Relaxed crystal structures

BaSbO3 (R-3), relaxed in r2SCAN+rVV10:
{"group": "R-3", "cell": {"a": 5.994, "c": 14.613}, "sites": [["Ba", "6c", 0, 0, 0.2502], ["Sb", "3a", 0, 0, 0], ["Sb", "3b", 0, 0, 0.5], ["O", "18f", 0.2052, 0.3522, 0.0875]]}

Ba4InSb3O12 (I41/amd), relaxed in r2SCAN+rVV10:
{"group": "I4_1/amd", "origin": 1, "cell": {"a": 8.368, "c": 16.743}, "sites": [["Ba", "16f", 0.2536, 0.25, 0.125], ["Sb", "4a", 0, 0, 0], ["In", "4b", 0, 0, 0.5], ["Sb", "8e", 0, 0, 0.2515], ["O", "8e", 0, 0, 0.132], ["O", "8e", 0, 0, 0.3711], ["O", "16h", 0, 0.2626, -0.0017], ["O", "16h", 0, 0.2589, 0.501]]}

Ba4GaSb3O12 (I41/amd), relaxed in r2SCAN+rVV10:
{"group": "I4_1/amd", "origin": 1, "cell": {"a": 8.27, "c": 16.486}, "sites": [["Ba", "16f", 0.2576, 0.25, 0.125], ["Sb", "4a", 0, 0, 0], ["Ga", "4b", 0, 0, 0.5], ["Sb", "8e", 0, 0, 0.2533], ["O", "8e", 0, 0, 0.1326], ["O", "8e", 0, 0, 0.3768], ["O", "16h", 0, 0.262, -0.0038], ["O", "16h", 0, 0.2507, 0.5021]]}

Ba4InSb3O12 (P4/mmm), relaxed in r2SCAN+rVV10:
{"group": "P4/mmm", "cell": {"a": 5.922, "c": 8.357}, "sites": [["Ba", "4i", 0, 0.5, 0.2542], ["Sb", "1a", 0, 0, 0], ["In", "1d", 0.5, 0.5, 0.5], ["Sb", "1c", 0.5, 0.5, 0], ["Sb", "1b", 0, 0, 0.5], ["O", "4j", 0.2618, 0.2618, 0], ["O", "4k", 0.2403, 0.2403, 0.5], ["O", "2g", 0, 0, 0.2628], ["O", "2h", 0.5, 0.5, 0.2424]]}

Ba4BiGaSb2O12 (P4/m), relaxed in r2SCAN+rVV10:
{"group": "P4/m", "cell": {"a": 5.858, "c": 8.369}, "sites": [["Ba", "4i", 0, 0.5, 0.264], ["Bi", "1a", 0, 0, 0], ["Ga", "1d", 0.5, 0.5, 0.5], ["Sb", "1c", 0.5, 0.5, 0], ["Sb", "1b", 0, 0, 0.5], ["O", "4j", 0.3147, 0.2226, 0], ["O", "4k", 0.2426, 0.2522, 0.5], ["O", "2g", 0, 0, 0.2686], ["O", "2h", 0.5, 0.5, 0.2542]]}

Ba8InGaSb6O24 (I-4m2), relaxed in r2SCAN+rVV10:
{"group": "I-4m2", "cell": {"a": 8.321, "c": 16.618}, "sites": [["Ba", "16j", 0.256, 0.2472, 0.1266], ["Sb", "2a", 0, 0, 0], ["Sb", "2c", 0, 0.5, 0.25], ["In", "2b", 0, 0, 0.5], ["Ga", "2d", 0, 0.5, 0.75], ["Sb", "4e", 0, 0, 0.2513], ["Sb", "4f", 0, 0.5, 0.5035], ["O", "4e", 0, 0, 0.1317], ["O", "4e", 0, 0, 0.3708], ["O", "4f", 0, 0.5, 0.3831], ["O", "4f", 0, 0.5, 0.6277], ["O", "8i", 0.2622, 0, 0.0047], ["O", "8i", 0.259, 0, 0.4964], ["O", "8i", 0.2375, 0, 0.7487], ["O", "8i", 0.2489, 0, 0.2504]]}

Ba8CdSnSb6O24 (I-4m2), relaxed in r2SCAN+rVV10:
{"group": "I-4m2", "cell": {"a": 8.373, "c": 16.778}, "sites": [["Ba", "16j", 0.2548, 0.2543, 0.1232], ["Sb", "2a", 0, 0, 0], ["Sb", "2c", 0, 0.5, 0.25], ["Cd", "2b", 0, 0, 0.5], ["Sn", "2d", 0, 0.5, 0.75], ["Sb", "4e", 0, 0, 0.2491], ["Sb", "4f", 0, 0.5, 0.5026], ["O", "4e", 0, 0, 0.1309], ["O", "4e", 0, 0, 0.3655], ["O", "4f", 0, 0.5, 0.3827], ["O", "4f", 0, 0.5, 0.6266], ["O", "8i", 0.2619, 0, 0.0044], ["O", "8i", 0.2659, 0, 0.4963], ["O", "8i", 0.2372, 0, 0.7515], ["O", "8i", 0.249, 0, 0.2487]]}

TlBa8InSb6O24 (I-4m2), relaxed in r2SCAN+rVV10:
{"group": "I-4m2", "cell": {"a": 8.396, "c": 16.816}, "sites": [["Ba", "16j", 0.2537, 0.2498, 0.1254], ["Sb", "2a", 0, 0, 0], ["Sb", "2c", 0, 0.5, 0.25], ["Tl", "2b", 0, 0, 0.5], ["In", "2d", 0, 0.5, 0.75], ["Sb", "4e", 0, 0, 0.2494], ["Sb", "4f", 0, 0.5, 0.5014], ["O", "4e", 0, 0, 0.1309], ["O", "4e", 0, 0, 0.3672], ["O", "4f", 0, 0.5, 0.3816], ["O", "4f", 0, 0.5, 0.6213], ["O", "8i", 0.262, 0, 0.0018], ["O", "8i", 0.2635, 0, 0.4992], ["O", "8i", 0.2377, 0, 0.7502], ["O", "8i", 0.241, 0, 0.2491]]}

NaBa8Sb7O24 (I-4m2), relaxed in r2SCAN+rVV10:
{"group": "I-4m2", "cell": {"a": 8.359, "c": 16.776}, "sites": [["Ba", "16j", 0.2578, 0.2591, 0.1206], ["Sb", "2a", 0, 0, 0], ["Sb", "2c", 0, 0.5, 0.25], ["Na", "2b", 0, 0, 0.5], ["Sb", "2d", 0, 0.5, 0.75], ["Sb", "4e", 0, 0, 0.2482], ["Sb", "4f", 0, 0.5, 0.502], ["O", "4e", 0, 0, 0.1304], ["O", "4e", 0, 0, 0.3635], ["O", "4f", 0, 0.5, 0.3825], ["O", "4f", 0, 0.5, 0.6311], ["O", "8i", 0.2612, 0, 0.0059], ["O", "8i", 0.2686, 0, 0.4948], ["O", "8i", 0.2373, 0, 0.7527], ["O", "8i", 0.2566, 0, 0.2485]]}

Ba4GaSb3O12 (R-3m), relaxed in r2SCAN+rVV10:
{"group": "R-3m", "cell": {"a": 5.819, "c": 28.757}, "sites": [["Ba", "6c", 0, 0, 0.1263], ["Ba", "6c", 0, 0, 0.3776], ["Sb", "3a", 0, 0, 0], ["Ga", "3b", 0, 0, 0.5], ["Sb", "6c", 0, 0, 0.2461], ["O", "18h", 0.348, 0.174, 0.046], ["O", "18h", 0.4997, 0.5003, 0.1262]]}
